Tetragonal KLiCdSe2 from first principles

KLiCdSe2 was built from KLiMgSe2 (I-4m2; itself a constructed crystal) by replacing Mg by Cd.

r2SCAN: meta-GGA DFT (VASP), gave the structure
PBEsol: plane-wave DFT (VASP), relaxed for itself

Computing times, on virtual CPUs of a shared AMD EPYC server
Method | k-points | One run
r2SCAN (VASP) | 6×6×6 | 3.4 min on 1 CPU
PBEsol (VASP) | 6×6×6 | 27 s on 1 CPU
MVS (VASP) | 6×6×6 | 3.2 min on 1 CPU
r2SCAN0 (VASP) | 4×4×4 | 3.9 min on 4 CPUs
HSE06 (VASP) | 4×4×4 | 3 min on 4 CPUs
G0W0@r2SCAN (VASP) | 3×3×3 | 3.7 min on 8 CPUs
evGW0@r2SCAN (VASP) | 3×3×3 | 7.8 min on 6 CPUs
One run is the wall time to compute the 5-atom cell from scratch, at fixed geometry with those k-points, plus any analysis of its bands, orbitals and charges, which differs between methods.

For the thermal conductivity, force constants were fitted to randomly displaced supercells, with k-meshes of their own, for the phonons' Boltzmann equation with three-phonon, four-phonon and isotope scattering. The crystal is perfect, ordered and at its 0 K volume, and conduction and scattering by electrons are left out. With PBEsol, half of about 90 measured crystals came within a fifth and nine in ten within a factor of 1.7, not counting the softest and most anharmonic, for which no value is given. Heat that tunnels between modes is added, by Wigner's formula. Where vibrations are sensitive to thermal motion, as here, PBEsol has typically come out a sixth too low. A random alloy can conduct several times less than an ordered one, and tens of times less if its masses differ widely.

data_KLiCdSe2
_symmetry_space_group_name_H-M 'I-4m2'
_symmetry_Int_Tables_number 119
_cell_length_a 4.293
_cell_length_b 4.293
_cell_length_c 14.112
_cell_angle_alpha 90
_cell_angle_beta 90
_cell_angle_gamma 90
loop_
_atom_site_label
_atom_site_fract_x
_atom_site_fract_y
_atom_site_fract_z
Li1 0 0.5 0.25
Cd1 0.5 0 0.25
K1 0 0 0
Se1 0 0 0.3614

Band gap (eV): r2SCAN gives 1.96, PBEsol gives 1.36
Formation energy (eV/atom): r2SCAN gives −1.200, PBEsol gives −1.006
Volume per atom (Å³): r2SCAN gives 26.01, PBEsol gives 25.14
Mean lattice thermal conductivity at 300 K (W/(m K)): PBEsol gives 0.97

In r2SCAN the gap is direct; the valence edge is mainly Se p. In Quantum ESPRESSO, PBEsol gives a mean lattice thermal conductivity at 300 K of 1.06 W/(m K) (while in VASP it gives 0.97 W/(m K)). The self-consistent evGW0@r2SCAN in the program VASP gives a band gap of 2.86 eV. r2SCAN0 typically makes a semiconductor's gap 0.7 eV too wide. The hybrid r2SCAN0 in the program VASP disagrees on the band gap, giving 3.29 eV. G0W0@r2SCAN in the program VASP disagrees on the band gap, giving 2.77 eV.

At 0 K, PBEsol finds no imaginary vibration at the zone centre.